Relaxed structures from a DFT study of Al on S's site in free-standing monolayer 1T-SnS2

They can include metastable forms and reference structures, such as a clean host or a free molecule. Learned potentials proposed many of the starting structures, and made any amorphous part.

A slab (AlS71Sn36, charge +2, net moment 1 μB), relaxed in r2SCAN+rVV10:
108
Lattice="21.931 0 0 -10.9655 18.9928 0 0 0 19" pbc="T T F"
S 1.848 1.003 7.732
S 10.973 16.622 7.659
S 5.523 1.061 7.849
S -0.005 4.426 7.822
S -7.281 16.833 7.824
S 20.144 1.029 7.852
S 9.173 1.056 7.922
S 3.699 4.244 7.883
S 7.336 4.229 7.923
S 5.486 7.39 7.949
S 9.134 7.375 7.945
S 12.749 7.402 7.907
S 7.304 10.531 7.944
S 10.965 10.52 7.929
S 9.118 13.649 7.888
S 12.822 13.623 7.875
S -5.463 13.677 7.927
S 5.49 13.716 7.946
S -3.624 16.869 7.894
S 0.026 16.885 7.944
S 7.313 16.901 7.917
S 12.839 1.066 7.993
S 10.999 4.222 7.966
S 1.839 7.432 7.969
S -3.649 10.527 8.023
S 14.643 10.498 7.975
S -0.004 10.555 7.998
S 3.662 10.563 7.969
S -1.815 13.703 7.956
S 1.841 13.718 7.959
S 3.67 16.901 7.964
S 16.488 1.115 8.084
S 14.715 4.223 8.099
S 16.499 7.303 8.123
S -1.876 7.394 8.12
S 18.468 4.118 8.635
Sn 11.033 18.689 8.912
Sn 1.938 3.196 9.29
Sn -9.087 15.746 9.276
Sn 9.128 15.749 9.314
Sn -5.459 15.816 9.345
Sn -7.278 18.97 9.254
Sn 5.513 3.151 9.362
Sn 9.127 3.15 9.402
Sn 7.304 6.327 9.416
Sn 10.923 6.328 9.428
Sn 0.071 6.374 9.447
Sn 3.678 6.356 9.42
Sn 14.481 6.41 9.352
Sn 5.489 9.498 9.431
Sn 9.125 9.487 9.413
Sn 12.769 9.515 9.429
Sn 7.307 12.635 9.407
Sn 10.964 12.632 9.37
Sn -7.297 12.654 9.402
Sn -3.643 12.679 9.437
Sn 0.017 12.682 9.439
Sn 3.666 12.666 9.432
Sn -1.816 15.826 9.397
Sn 1.831 15.816 9.423
Sn 5.489 15.809 9.408
Sn -3.645 18.978 9.353
Sn -0.002 18.979 9.417
Sn 7.361 18.956 9.436
Sn -1.121 2.896 9.459
Sn 12.74 3.145 9.478
Sn 1.853 9.528 9.455
Sn -5.493 9.55 9.507
Sn -1.797 9.562 9.52
Sn 3.644 18.943 9.483
Sn 16.306 3.067 9.67
Sn -3.63 6.524 9.702
S -9.203 17.965 10.642
S 9.316 17.971 10.705
S 3.674 2.038 10.784
S 7.296 2.085 10.842
S -7.321 14.795 10.822
S 10.991 14.785 10.773
S -5.51 17.931 10.786
S 10.922 2.097 10.906
S 5.482 5.244 10.863
S 1.851 5.271 10.88
S 9.136 5.255 10.888
S 12.823 5.293 10.905
S 3.677 8.443 10.908
S 7.319 8.429 10.89
S 10.967 8.432 10.883
S 14.604 8.399 10.916
S 0.032 8.458 10.944
S 1.841 11.627 10.914
S 5.501 11.614 10.896
S 9.154 11.605 10.866
S 12.793 11.612 10.874
S -5.507 11.66 10.926
S -1.818 11.661 10.941
S -3.663 14.794 10.866
S 0.002 14.787 10.892
S 3.674 14.78 10.891
S 7.353 14.782 10.853
S -1.843 17.936 10.859
S 1.815 17.916 10.913
S 5.53 17.908 10.902
S 14.487 2.058 11.021
Al 18.679 3.984 11.034
S -3.699 8.6 11.063
S 18.045 1.88 11.318
S 16.687 5.122 11.287
S -1.772 5.604 11.341

A slab (AlS71Sn36, charge +2, net moment 1 μB), relaxed in r2SCAN+rVV10:
108
Lattice="21.931 0 0 -10.9655 18.9928 0 0 0 19" pbc="T T F"
S 19.822 0.799 7.598
S 1.93 1.059 7.746
S 0.151 4.243 7.7
S 3.93 4.365 7.718
S 5.564 1.054 7.92
S -7.285 16.84 7.943
S 10.973 16.808 7.914
S 7.421 4.249 7.999
S 1.798 7.379 8.028
S 5.537 7.45 8.005
S 9.126 13.7 8.042
S 12.8 13.678 8.028
S 7.243 16.84 8.046
S -3.624 16.859 8.031
S 9.185 1.061 8.07
S 11.013 4.235 8.137
S 9.18 7.405 8.084
S -0.028 10.52 8.123
S 3.648 10.546 8.086
S 10.977 10.544 8.092
S 14.627 10.524 8.125
S 7.321 10.566 8.078
S -5.468 13.68 8.063
S -1.824 13.689 8.103
S 1.819 13.703 8.113
S 5.46 13.701 8.098
S 0.01 16.878 8.111
S 3.631 16.896 8.139
S 12.802 1.069 8.181
S 16.378 1.142 8.247
S -1.9 7.302 8.236
S 12.819 7.38 8.173
S -3.653 10.503 8.16
S 14.649 4.227 8.281
S 16.457 7.35 8.264
S 18.359 4.157 8.632
Sn -1.181 2.582 8.899
Sn 2.161 3.258 8.911
Sn 11.019 18.853 9.288
Sn -7.247 18.972 9.33
Sn 5.597 3.166 9.373
Sn 3.715 6.384 9.396
Sn -9.111 15.796 9.435
Sn 9.159 3.168 9.549
Sn 0.017 6.335 9.538
Sn 7.34 6.353 9.501
Sn 1.835 9.505 9.549
Sn 5.5 9.516 9.538
Sn -7.311 12.668 9.539
Sn 7.304 12.659 9.55
Sn 10.961 12.666 9.526
Sn -5.462 15.818 9.478
Sn 9.11 15.798 9.47
Sn 7.257 18.936 9.484
Sn -3.623 18.978 9.474
Sn 10.957 6.349 9.611
Sn -1.819 9.52 9.647
Sn 9.141 9.512 9.559
Sn 12.778 9.515 9.605
Sn 16.419 9.54 9.647
Sn -3.653 12.664 9.575
Sn 0 12.66 9.584
Sn 3.646 12.651 9.574
Sn -1.824 15.815 9.551
Sn 1.81 15.808 9.59
Sn 5.448 15.794 9.573
Sn -0.011 18.979 9.592
Sn 12.737 3.165 9.673
Sn 14.573 6.357 9.719
Sn 3.601 18.956 9.667
Sn -3.72 6.462 9.843
Sn 16.275 3.129 9.866
S 3.582 2.158 10.69
Al 19.259 3.629 10.731
S 1.809 5.034 10.727
S -9.103 17.998 10.825
S 7.268 2.109 10.945
S 5.445 5.244 10.873
S 10.97 14.835 10.935
S -5.507 17.971 10.897
S 9.159 18.008 10.873
S 9.097 5.277 11.022
S 0.046 8.393 11.041
S 3.649 8.375 10.97
S 7.299 8.432 11.002
S 1.827 11.58 11.042
S 5.481 11.593 11.029
S 9.14 11.631 11.014
S 12.784 11.655 11.024
S -7.318 14.819 10.954
S -3.673 14.792 11.006
S -0.017 14.762 11.049
S 7.329 14.783 11.004
S -1.863 17.933 11.013
S 5.502 17.91 11.047
S 10.895 2.098 11.081
S 12.74 5.287 11.139
S 10.943 8.466 11.06
S 14.597 8.489 11.127
S -1.82 11.623 11.075
S -5.5 11.663 11.059
S 3.645 14.752 11.054
S 1.785 17.901 11.094
S 14.469 2.064 11.22
S -3.672 8.562 11.189
S 16.407 5.3 11.267
S 18.028 1.952 11.402
S -1.789 5.514 11.397

A slab (AlS71Sn36, charge +2, net moment 1 μB), relaxed in r2SCAN+rVV10:
108
Lattice="21.931 0 0 -10.9655 18.9928 0 0 0 19" pbc="T T F"
S 1.828 1.086 7.444
S 3.833 4.338 7.355
S 1.903 7.467 7.48
S 5.506 1.055 7.553
S 19.911 1.078 7.616
S -0.049 4.232 7.572
S 7.385 4.233 7.582
S 5.543 7.442 7.552
S 9.16 7.397 7.612
S 12.745 7.42 7.597
S 3.654 10.579 7.63
S 7.319 10.57 7.615
S 10.972 10.562 7.63
S 9.135 13.702 7.626
S 12.794 13.704 7.631
S 7.258 16.757 7.566
S -7.311 16.861 7.573
S -3.642 16.869 7.643
S 10.938 16.86 7.595
S 9.168 1.054 7.667
S 11.023 4.215 7.694
S -3.649 10.506 7.728
S -0.032 10.538 7.684
S 14.644 10.52 7.684
S -5.469 13.695 7.657
S -1.834 13.703 7.695
S 1.811 13.718 7.694
S 5.45 13.702 7.656
S 0.001 16.888 7.708
S 3.632 16.898 7.722
S 12.815 1.067 7.764
S -1.905 7.295 7.813
S 16.435 1.138 7.862
S 14.741 4.211 7.888
S 16.515 7.278 7.872
S 18.365 4.157 8.225
Sn 2.032 3.278 8.605
Sn 0.18 6.395 8.872
Sn 3.639 0.003 8.982
Sn 5.54 3.165 8.983
Sn 3.734 6.382 8.964
Sn 7.303 18.781 8.956
Sn 10.924 18.945 9.002
Sn 9.143 3.162 9.12
Sn 7.331 6.346 9.053
Sn 10.926 6.34 9.122
Sn 14.457 6.425 9.052
Sn 1.85 9.537 9.09
Sn 5.501 9.519 9.075
Sn 9.135 9.512 9.089
Sn 12.768 9.54 9.122
Sn -7.311 12.678 9.117
Sn 3.647 12.659 9.141
Sn 7.304 12.652 9.105
Sn 10.963 12.669 9.105
Sn -9.132 15.831 9.071
Sn -5.49 15.838 9.092
Sn 5.446 15.776 9.141
Sn 9.133 15.777 9.097
Sn -3.66 18.987 9.088
Sn 12.766 3.159 9.242
Sn -5.491 9.521 9.209
Sn -1.814 9.515 9.21
Sn -3.661 12.669 9.163
Sn -0.009 12.671 9.162
Sn -1.841 15.828 9.155
Sn 1.804 15.816 9.178
Sn -0.017 18.986 9.186
Sn 3.619 18.959 9.254
Sn -1.543 2.926 9.442
Sn 16.41 3.097 9.476
Sn -3.622 6.374 9.465
S 3.539 2.195 10.343
S 1.832 5.189 10.341
S 7.259 2.128 10.54
S 5.46 5.265 10.459
S 0.06 8.343 10.536
S 3.66 8.401 10.508
S 7.307 8.434 10.54
S -9.1 17.959 10.501
S -5.527 17.984 10.517
S 9.113 5.284 10.573
S 12.792 5.333 10.627
S 14.583 8.416 10.616
S 10.955 8.451 10.568
S -5.505 11.635 10.633
S -1.821 11.612 10.65
S 1.826 11.582 10.609
S 5.482 11.583 10.581
S 9.139 11.604 10.568
S 12.789 11.621 10.589
S 7.308 14.749 10.576
S -7.323 14.798 10.559
S -3.683 14.79 10.605
S -0.02 14.766 10.638
S 3.645 14.755 10.633
S 10.97 14.789 10.56
S -1.867 17.947 10.613
S 5.536 17.923 10.603
S 9.051 17.902 10.55
S 10.911 2.119 10.656
S -3.669 8.534 10.744
S 1.793 17.914 10.681
S 14.517 2.086 10.785
S 16.456 5.267 11.088
S 18.069 2.094 11.237
S -1.911 5.482 11.227
Al 18.314 4.212 11.645

A slab (AlS71Sn36, net moment 1 μB), relaxed in r2SCAN+rVV10:
108
Lattice="21.931 0 0 -10.9655 18.9928 0 0 0 19" pbc="T T F"
S 3.802 4.336 7.636
S 1.842 0.984 7.75
S 5.538 1.024 7.784
S 7.373 4.247 7.849
S -0.068 4.261 7.766
S 5.616 7.504 7.8
S 9.186 1.046 7.903
S 9.184 7.425 7.947
S -5.478 13.694 7.943
S -7.326 16.832 7.909
S -3.622 16.832 7.883
S 12.811 1.041 8.028
S 10.995 4.231 7.97
S 1.784 7.278 8.021
S -1.879 7.373 8.005
S 12.799 7.4 8.007
S 16.422 7.374 8.03
S -3.648 10.532 7.984
S 0.008 10.501 8.01
S 3.648 10.534 8.021
S 7.336 10.62 8.021
S 10.968 10.599 8.025
S 14.606 10.564 7.991
S -1.8 13.672 7.968
S 1.845 13.687 8.033
S 12.76 13.759 8.037
S 0.036 16.853 7.978
S 16.425 1.039 8.137
S 20.011 0.987 8.149
S 14.625 4.212 8.065
S 18.251 4.201 8.133
S 5.486 13.72 8.096
S 9.146 13.797 8.123
S 3.669 16.864 8.087
S 7.302 16.883 8.177
S 10.946 17.035 8.236
Sn 1.95 3.194 8.756
Sn 3.842 6.441 9.107
Sn 5.542 3.118 9.226
Sn 7.365 6.338 9.344
Sn -7.299 18.973 9.275
Sn -3.63 18.965 9.304
Sn 9.157 3.152 9.374
Sn 10.973 6.342 9.447
Sn 5.516 9.548 9.446
Sn -3.653 12.647 9.426
Sn -7.311 12.687 9.445
Sn -5.471 15.822 9.37
Sn -1.817 15.804 9.402
Sn 0.005 18.974 9.435
Sn 12.776 3.157 9.489
Sn -0.132 6.202 9.454
Sn 14.594 6.338 9.51
Sn 18.21 6.352 9.542
Sn -5.499 9.521 9.459
Sn -1.838 9.459 9.476
Sn 1.816 9.458 9.488
Sn 9.157 9.525 9.462
Sn 12.79 9.519 9.476
Sn 0.003 12.63 9.47
Sn 3.652 12.651 9.522
Sn 10.971 12.704 9.537
Sn 1.828 15.809 9.5
Sn -9.133 15.871 9.526
Sn 16.395 3.147 9.601
Sn 20.003 3.111 9.572
Sn 7.329 12.701 9.555
Sn 5.478 15.824 9.598
Sn 3.64 18.98 9.559
Sn 18.253 0 9.657
Sn 9.15 15.89 9.66
Sn 0.014 0.149 9.808
S 3.622 2.153 10.571
S 5.389 5.252 10.683
S 7.283 2.119 10.774
S 3.691 8.311 10.832
S -1.849 17.937 10.845
S -5.442 17.97 10.77
S 10.907 2.106 10.902
S 1.453 4.573 10.853
S 9.091 5.264 10.858
S 0.038 8.341 10.914
S 7.299 8.399 10.867
S 10.949 8.441 10.927
S -3.707 8.502 10.95
S 14.599 8.469 10.944
S -5.484 11.634 10.908
S -1.823 11.58 10.919
S 12.812 11.619 10.949
S -7.256 14.778 10.9
S -3.648 14.775 10.862
S -0.023 14.751 10.922
S 14.522 2.116 11.022
S 12.736 5.285 10.95
S 16.375 5.306 11.013
S 1.825 11.558 10.957
S 5.476 11.566 10.981
S 9.145 11.588 10.985
S 3.62 14.737 11.008
S 11.008 14.78 11.044
S -8.901 17.925 10.974
S 1.775 17.922 10.966
S 18.119 2.098 11.117
S -1.935 5.497 11.051
S 7.298 14.744 11.073
S 5.419 17.917 11.072
S 9.065 17.926 11.182
Al 0.064 2.71 11.364

A slab (AlS71Sn36, net moment 1 μB), relaxed in r2SCAN+rVV10:
108
Lattice="21.931 0 0 -10.9655 18.9928 0 0 0 19" pbc="T T F"
S 19.755 1.04 7.508
S 11.022 16.546 7.84
S 1.822 1.006 8.146
S 16.298 1.112 8.081
S 7.332 16.862 8.119
S 12.735 1.057 8.222
S 9.127 13.581 8.162
S 3.624 16.867 8.201
S 9.102 1.057 8.293
S 10.938 4.238 8.293
S 14.609 4.263 8.265
S 12.795 7.394 8.328
S 7.29 10.507 8.337
S 10.977 10.518 8.303
S 1.821 13.689 8.32
S 5.479 13.686 8.269
S 12.829 13.699 8.293
S -7.291 16.918 8.332
S -3.661 16.876 8.323
S -0.02 16.868 8.282
S 5.458 1.074 8.352
S 7.272 4.231 8.38
S 18.349 4.214 8.367
S 0.126 4.353 8.399
S -1.804 7.397 8.425
S 5.448 7.352 8.437
S 9.117 7.378 8.352
S 16.478 7.382 8.369
S 0.009 10.54 8.406
S 3.656 10.538 8.392
S 14.638 10.548 8.358
S -3.644 10.551 8.389
S -5.477 13.717 8.36
S -1.83 13.699 8.351
Sn 10.684 18.886 8.357
S 1.853 7.403 8.477
S 3.581 4.166 8.555
Sn 18.202 0.123 9.379
Sn 9.136 15.72 9.442
Sn 14.597 0.01 9.644
Sn 10.956 0.002 9.729
Sn 12.777 3.166 9.714
Sn 16.433 3.187 9.699
Sn 7.3 12.639 9.74
Sn 10.984 12.633 9.711
Sn -9.103 15.842 9.712
Sn 1.824 15.825 9.728
Sn 5.465 15.827 9.657
Sn 3.681 0.024 9.84
Sn 7.311 0 9.788
Sn 9.132 3.165 9.781
Sn 10.966 6.331 9.791
Sn 14.629 6.331 9.791
Sn -5.468 9.482 9.84
Sn 9.139 9.485 9.798
Sn 12.803 9.486 9.8
Sn -7.294 12.654 9.817
Sn -3.645 12.653 9.838
Sn 0.001 12.654 9.828
Sn 3.651 12.66 9.797
Sn -5.461 15.823 9.817
Sn -1.824 15.823 9.784
Sn -1.725 3.115 9.851
Sn 5.479 3.168 9.897
Sn -3.624 6.301 9.857
Sn 0.009 6.325 9.929
Sn 7.303 6.327 9.865
Sn -1.822 9.486 9.88
Sn 1.832 9.495 9.904
Sn 5.477 9.485 9.861
Sn 3.638 6.317 9.967
Sn 1.733 3.163 10.104
S 9.562 18.36 10.571
S 5.585 17.95 11.006
S 18.07 1.926 11.114
S 14.588 2.094 11.134
S 7.394 14.864 11.087
S 10.898 14.897 11.06
S 10.977 2.099 11.205
S 12.791 5.259 11.227
S 12.764 11.641 11.248
S 9.158 11.659 11.211
S 0.022 14.793 11.246
S 3.687 14.805 11.195
S -1.802 17.937 11.231
S 1.866 17.942 11.165
S -9.149 18.028 11.24
S 7.362 2.095 11.275
S 16.425 5.239 11.253
S 9.165 5.271 11.275
S -3.676 8.434 11.327
S 14.606 8.44 11.281
S 7.342 8.469 11.309
S 10.971 8.453 11.263
S -5.495 11.618 11.301
S -1.826 11.624 11.317
S 1.846 11.646 11.312
S 5.517 11.665 11.271
S -7.355 14.798 11.255
S -3.644 14.771 11.281
S -5.455 17.912 11.268
Al 0.313 0.87 11.392
S 3.822 1.995 11.402
S -1.837 5.278 11.361
S 5.521 5.281 11.381
S -0.006 8.466 11.372
S 3.692 8.485 11.382
S 1.831 5.372 11.492

A slab (AlS71Sn36, net moment 1 μB), relaxed in r2SCAN+rVV10:
108
Lattice="21.931 0 0 -10.9655 18.9928 0 0 0 19" pbc="T T F"
S 0.149 4.324 7.704
S 19.903 0.769 7.823
S 3.892 4.331 7.842
S 1.905 1.042 7.965
S 18.156 4.267 8.028
S 5.537 1.032 8.065
S 9.179 1.045 8.132
S 7.4 4.228 8.083
S -1.835 7.354 8.115
S 1.848 7.388 8.052
S 5.552 7.434 8.075
S 9.179 7.403 8.137
S 12.806 7.392 8.149
S 16.452 7.378 8.141
S -3.64 10.537 8.127
S 0.001 10.531 8.125
S 3.675 10.544 8.142
S -5.476 13.708 8.138
S -1.813 13.695 8.137
S -7.319 16.853 8.137
S -3.634 16.852 8.116
S 12.809 1.034 8.184
S 16.431 1.03 8.23
S 11.006 4.216 8.153
S 14.634 4.201 8.175
S 7.34 10.573 8.171
S 10.981 10.576 8.182
S 14.622 10.561 8.15
S 1.841 13.695 8.163
S 5.485 13.698 8.198
S 9.16 13.745 8.235
S 12.778 13.754 8.211
S 7.293 16.812 8.218
S 0.018 16.862 8.155
S 3.658 16.858 8.199
S 10.963 17.005 8.377
Sn -1.712 2.989 8.696
Sn 2.078 3.214 9.027
Sn 5.572 3.143 9.491
Sn 0.013 6.303 9.489
Sn 3.714 6.351 9.459
Sn -7.308 18.985 9.534
Sn 9.177 3.156 9.599
Sn 12.804 3.151 9.644
Sn 7.351 6.335 9.565
Sn 10.987 6.331 9.617
Sn 14.619 6.33 9.611
Sn 18.264 6.313 9.604
Sn -5.477 9.5 9.598
Sn -1.819 9.486 9.597
Sn 1.841 9.484 9.572
Sn 5.51 9.497 9.606
Sn 9.163 9.505 9.632
Sn 12.805 9.505 9.626
Sn 0.008 12.645 9.607
Sn 3.664 12.643 9.639
Sn -7.305 12.675 9.623
Sn -3.65 12.655 9.597
Sn -5.477 15.83 9.596
Sn -1.819 15.812 9.6
Sn 1.832 15.807 9.638
Sn 7.319 18.937 9.639
Sn -3.629 18.974 9.564
Sn 0.011 18.974 9.624
Sn 16.44 3.145 9.66
Sn 7.322 12.659 9.669
Sn 10.979 12.68 9.686
Sn 5.48 15.801 9.688
Sn 9.144 15.836 9.739
Sn -9.139 15.866 9.711
Sn 3.644 18.967 9.685
Sn -0.023 0.131 9.964
S 1.79 5.039 10.776
S 3.605 2.194 10.851
S 7.314 2.117 11.031
S 5.468 5.253 10.956
S 0.04 8.371 11.011
S 3.651 8.358 11.02
S -5.453 17.97 11.024
S 10.96 2.102 11.094
S 14.596 2.115 11.134
S 9.14 5.272 11.061
S 12.802 5.281 11.092
S 16.461 5.274 11.078
S -3.645 8.439 11.055
S 7.318 8.413 11.066
S 10.982 8.431 11.09
S 14.639 8.435 11.077
S -5.461 11.596 11.07
S -1.815 11.581 11.066
S 1.827 11.56 11.073
S 5.472 11.554 11.108
S 9.149 11.581 11.129
S 12.822 11.595 11.111
S -0.004 14.746 11.082
S 3.637 14.736 11.124
S -7.266 14.759 11.097
S -3.644 14.764 11.063
S -1.826 17.928 11.065
S 1.802 17.914 11.12
S 5.46 17.924 11.133
S -1.814 5.429 11.182
S 7.29 14.713 11.162
S 10.983 14.761 11.188
S -8.938 17.922 11.18
S 8.952 17.855 11.246
S 18.152 2.058 11.266
Al -1.742 3.123 11.296

A slab (AlS71Sn36, net moment 3 μB), relaxed in r2SCAN+rVV10:
108
Lattice="21.931 0 0 -10.9655 18.9928 0 0 0 19" pbc="T T F"
S 1.898 1.021 7.8
S 20.037 1.021 7.794
S 0.002 4.299 7.806
S 5.507 1.059 7.919
S 9.144 1.057 7.936
S 12.784 1.057 7.931
S 16.424 1.059 7.909
S 3.688 4.241 7.902
S 7.316 4.224 7.938
S 10.964 4.223 7.938
S 14.614 4.224 7.931
S 18.244 4.241 7.895
S -1.838 7.405 7.919
S 1.84 7.405 7.921
S 5.488 7.388 7.935
S 9.138 7.385 7.936
S 12.791 7.386 7.934
S 16.444 7.39 7.931
S 7.311 10.548 7.928
S 10.965 10.548 7.927
S 14.62 10.55 7.928
S -3.657 10.557 7.931
S 0 10.561 7.927
S 3.657 10.556 7.93
S -5.477 13.713 7.926
S -1.826 13.719 7.931
S 1.825 13.718 7.928
S 5.477 13.711 7.921
S 9.137 13.711 7.917
S 12.795 13.712 7.919
S 10.967 16.849 7.883
S -7.297 16.866 7.91
S -3.645 16.881 7.925
S -0.001 16.884 7.931
S 3.644 16.88 7.917
S 7.299 16.865 7.902
Sn 1.859 3.184 9.242
Sn 20.072 3.184 9.237
Sn 10.966 18.959 9.229
Sn 10.966 -0.001 9.401
Sn 5.501 3.157 9.401
Sn 9.143 3.165 9.406
Sn 12.788 3.165 9.402
Sn 16.431 3.157 9.392
Sn 0 6.34 9.37
Sn 7.312 6.333 9.406
Sn 10.966 6.333 9.404
Sn 14.619 6.333 9.4
Sn -3.656 6.352 9.396
Sn 3.657 6.352 9.401
Sn -5.483 9.503 9.397
Sn -1.826 9.505 9.394
Sn 1.827 9.505 9.395
Sn 5.484 9.503 9.399
Sn 9.139 9.497 9.397
Sn 12.792 9.497 9.396
Sn -7.306 12.66 9.39
Sn -3.653 12.664 9.397
Sn 0 12.665 9.396
Sn 3.654 12.664 9.393
Sn 7.306 12.66 9.387
Sn 10.966 12.662 9.387
Sn -9.122 15.818 9.383
Sn -5.476 15.826 9.387
Sn -1.826 15.827 9.397
Sn 1.826 15.827 9.393
Sn 5.476 15.825 9.379
Sn 9.122 15.819 9.379
Sn -7.302 18.99 9.364
Sn -3.649 18.989 9.395
Sn 3.649 18.989 9.387
Sn 7.303 18.989 9.354
S 3.678 2.087 10.839
S 18.252 2.086 10.83
S -1.822 5.306 10.837
S 1.821 5.307 10.84
S 0 8.447 10.85
S 7.306 14.765 10.849
S 10.964 14.782 10.84
S -9.11 17.927 10.828
S -5.48 17.934 10.846
S 5.481 17.935 10.836
S 9.107 17.927 10.823
S 7.321 2.11 10.87
S 10.967 2.11 10.872
S 14.612 2.109 10.862
S 5.476 5.273 10.86
S 9.139 5.278 10.871
S 12.794 5.277 10.868
S 16.456 5.271 10.854
S 7.312 8.445 10.866
S 10.966 8.445 10.865
S 14.62 8.444 10.863
S -3.661 8.452 10.864
S 3.661 8.453 10.867
S -5.484 11.609 10.863
S -1.828 11.611 10.863
S 1.829 11.612 10.862
S 5.484 11.611 10.861
S 9.139 11.611 10.855
S 12.792 11.61 10.856
S -7.307 14.764 10.855
S -3.655 14.772 10.861
S 0.001 14.774 10.863
S 3.656 14.773 10.856
S -1.825 17.936 10.866
S 1.828 17.936 10.861
Al -0.002 2.105 11.206

A slab (AlS71Sn36, net moment 1 μB), relaxed in r2SCAN+rVV10:
108
Lattice="21.931 0 0 -10.9655 18.9928 0 0 0 19" pbc="T T F"
S 3.706 4.24 7.943
S 18.225 4.24 7.942
S -0.001 4.319 7.868
S -1.849 7.425 7.903
S 1.85 7.425 7.905
S 5.5 7.393 7.935
S 16.429 7.394 7.931
S -3.667 10.577 7.918
S 0 10.583 7.904
S 3.667 10.576 7.92
S 7.321 10.555 7.949
S 14.609 10.556 7.948
S -1.833 13.74 7.938
S 1.833 13.739 7.938
S 5.463 1.044 8.039
S 16.469 1.044 8.036
S 9.132 1.053 7.986
S 12.798 1.053 7.984
S 7.308 4.208 7.982
S 10.964 4.213 7.971
S 14.622 4.208 7.979
S 9.14 7.379 7.957
S 12.788 7.38 7.955
S 10.965 10.554 7.973
S -5.492 13.733 7.969
S 5.492 13.732 7.969
S 9.148 13.723 8.024
S 12.782 13.723 8.024
S -3.667 16.89 7.988
S 0 16.895 7.964
S 3.667 16.89 7.986
S -7.332 16.88 8.071
S 7.333 16.881 8.07
S 1.796 0.989 8.152
S 20.138 0.991 8.154
S 10.966 16.897 8.195
Sn 1.906 3.267 9.332
Sn 20.024 3.27 9.336
Sn 10.966 0 9.443
Sn 9.144 3.162 9.447
Sn 12.786 3.162 9.445
Sn 7.314 6.331 9.426
Sn 10.965 6.327 9.43
Sn 14.615 6.331 9.423
Sn -3.67 6.389 9.398
Sn -0.001 6.379 9.356
Sn 3.669 6.388 9.402
Sn -5.485 9.51 9.395
Sn -1.83 9.526 9.368
Sn 1.829 9.526 9.37
Sn 5.484 9.509 9.398
Sn 9.138 9.485 9.428
Sn 12.792 9.486 9.426
Sn -7.297 12.64 9.44
Sn 7.296 12.64 9.44
Sn -3.655 12.672 9.404
Sn 0 12.678 9.388
Sn 3.654 12.672 9.404
Sn -1.827 15.834 9.426
Sn 1.827 15.834 9.425
Sn 5.51 3.156 9.483
Sn 16.42 3.156 9.479
Sn 10.965 12.636 9.483
Sn -5.477 15.824 9.472
Sn 5.477 15.824 9.471
Sn -3.652 18.99 9.468
Sn 3.652 18.99 9.465
Sn -9.098 15.759 9.572
Sn 9.098 15.759 9.571
Sn -7.315 18.989 9.566
Sn 7.315 18.99 9.564
Sn 10.967 18.766 9.843
S -0.001 8.478 10.829
S 7.339 2.119 10.937
S 10.966 2.111 10.914
S 14.591 2.119 10.934
Al -0.003 2.159 10.93
S 5.473 5.301 10.889
S 9.138 5.281 10.9
S 12.793 5.281 10.898
S 16.456 5.302 10.885
S -1.845 5.397 10.86
S 1.841 5.392 10.86
S 7.301 8.44 10.879
S 10.965 8.431 10.893
S 14.629 8.44 10.877
S -3.662 8.481 10.857
S 3.66 8.48 10.86
S -5.463 11.588 10.882
S -1.823 11.616 10.854
S 1.822 11.616 10.854
S 5.462 11.588 10.883
S 9.123 11.57 10.913
S 12.808 11.57 10.913
S -3.636 14.759 10.901
S 0 14.768 10.88
S 3.636 14.76 10.9
S -1.815 17.932 10.912
S 1.816 17.932 10.911
S 3.696 2.142 10.97
S 18.232 2.142 10.968
S -7.254 14.682 10.962
S 7.254 14.683 10.961
S 10.965 14.698 11.002
S -5.442 17.925 10.963
S 5.442 17.925 10.961
S -8.971 17.752 11.132
S 8.971 17.753 11.131
